Relaxed structures: P63mc InN(10-10) on I4/mcm BaTe2(101)

2 cells of InN(10-10) on 1 of BaTe2(101), with [1-21-3] along [11-1]; the film is strained by +1.8% and +0.3% in the plane and −1.0% along its normal. The learned potential PET-MAD placed the film on the substrate, for up to three pairs of terminations. DFT then relaxed up to 6 Å on each side of the interface, with the rest of the substrate held and the rest of the film rigid, and the same atoms of each slab alone.

The interface (8 Ba, 32 In, 32 N and 16 Te atoms), relaxed in r2SCAN+rVV10:
88
Lattice="6.7786 0 0 -2.9481 6.1039 0 0 0 60.48" pbc="T T F"
Te -2.625 5.856 7.719
Ba 4.339 2.072 8.447
Te 1.762 4.545 8.866
Te -0.224 3.308 10.713
Ba -2.631 5.922 11.185
Te 3.693 0.81 11.828
Te 3.68 3.11 13.418
Ba 0.291 4.071 14.053
Te 0.899 0.601 14.687
Te 2.631 5.691 16.224
Ba 3.239 2.221 16.858
Te -0.15 3.183 17.492
Te -0.15 5.514 19.029
Ba 6.187 0.371 19.663
Te 3.847 3.005 20.297
Te 1.748 1.991 21.834
Ba -0.592 4.625 22.469
Te 2.798 5.587 23.103
Te 5.747 1.827 24.616
Ba 2.349 2.76 25.199
Te 0 5.42 25.995
Te -1.935 4.007 27.658
Ba 5.619 0.466 27.934
Te 1.663 2.697 28.79
N 5.269 0.344 30.516
In -1.292 4.404 30.533
N 0.585 3.273 30.591
In 3.453 1.457 30.712
N 1.916 0.189 31.545
In 0.074 1.362 31.581
N 3.91 3.381 31.587
In 2.082 4.573 31.569
N -0.462 1.802 33.616
In 4.482 2.967 33.646
N 1.447 4.852 33.61
In -0.406 5.983 33.63
N 2.922 1.79 34.572
In 1.086 2.956 34.612
N -1.956 4.859 34.607
In 2.983 6.015 34.624
In 3.504 1.433 36.649
In -1.36 4.485 36.649
N 5.349 0.277 36.655
N 0.486 3.329 36.655
N 1.96 0.276 37.637
In 0.115 1.433 37.644
N 3.875 3.328 37.637
In 2.03 4.485 37.644
N -0.472 1.803 39.692
In 4.461 2.959 39.686
N 1.443 4.855 39.692
In -0.402 6.011 39.686
N 2.917 1.802 40.673
In 1.072 2.959 40.68
N -1.946 4.854 40.673
In 2.988 6.011 40.68
N 5.349 0.277 42.728
In 3.504 1.433 42.722
N 0.486 3.329 42.728
In -1.36 4.485 42.722
N 1.96 0.276 43.71
In 0.115 1.433 43.717
N 3.875 3.328 43.71
In 2.03 4.485 43.717
N -0.472 1.803 45.765
In 4.461 2.959 45.759
N 1.443 4.855 45.765
In -0.402 6.011 45.759
N 2.917 1.802 46.746
N -1.946 4.854 46.746
In 1.072 2.959 46.753
In 2.988 6.011 46.753
N 5.338 0.283 48.804
In 3.491 1.442 48.806
N 0.475 3.335 48.804
In -1.373 4.494 48.806
In 0.129 1.425 49.725
In 2.044 4.477 49.725
N 1.961 0.275 49.781
N 3.876 3.327 49.781
N -0.499 1.818 51.833
N 1.417 4.87 51.833
In 4.444 2.97 51.905
In -0.419 6.022 51.905
In 1.209 2.873 52.519
In 3.125 5.926 52.519
N 2.919 1.799 52.781
N -1.944 4.851 52.781

The strained slab of P63mc InN(10-10) alone (32 In and 32 N atoms), relaxed in r2SCAN+rVV10:
64
Lattice="6.7786 0 0 -2.9481 6.1039 0 0 0 35.84" pbc="T T F"
N 5.375 0.28 6.838
N 0.512 3.331 6.838
In 3.657 1.357 7.08
In -1.206 4.41 7.08
In 0.117 1.452 7.712
In 2.032 4.504 7.712
N 1.951 0.301 7.788
N 3.867 3.353 7.787
N -0.458 1.813 9.837
N 1.457 4.865 9.837
In 4.489 2.962 9.884
In -0.375 6.014 9.884
N 2.918 1.821 10.817
In 1.071 2.98 10.808
N -1.945 4.873 10.817
In 2.986 6.032 10.808
N 5.36 0.289 12.871
In 3.515 1.445 12.865
N 0.497 3.341 12.871
In -1.348 4.497 12.865
N 1.971 0.288 13.853
In 0.126 1.446 13.86
N 3.886 3.34 13.853
In 2.041 4.497 13.86
N -0.461 1.815 15.908
In 4.472 2.971 15.902
N 1.454 4.867 15.908
In -0.391 6.023 15.902
N 2.928 1.814 16.889
In 1.083 2.971 16.896
N -1.935 4.866 16.889
In 2.999 6.023 16.896
N 5.36 0.289 18.944
In 3.515 1.445 18.938
N 0.497 3.341 18.944
In -1.348 4.497 18.938
N 1.971 0.288 19.926
In 0.126 1.446 19.933
N 3.886 3.34 19.926
In 2.041 4.497 19.933
N -0.461 1.815 21.981
In 4.472 2.971 21.975
N 1.454 4.867 21.981
In -0.391 6.023 21.975
N 2.928 1.814 22.962
In 1.083 2.971 22.969
N -1.935 4.866 22.962
In 2.999 6.023 22.969
N 5.349 0.295 25.02
In 3.502 1.454 25.022
N 0.486 3.347 25.02
In -1.362 4.506 25.022
In 0.14 1.437 25.941
In 2.055 4.489 25.941
N 1.972 0.287 25.997
N 3.887 3.339 25.997
N -0.488 1.83 28.049
N 1.428 4.882 28.049
In 4.455 2.982 28.121
In -0.408 6.034 28.121
In 1.221 2.885 28.735
In 3.136 5.938 28.735
N 2.93 1.811 28.997
N -1.933 4.863 28.997
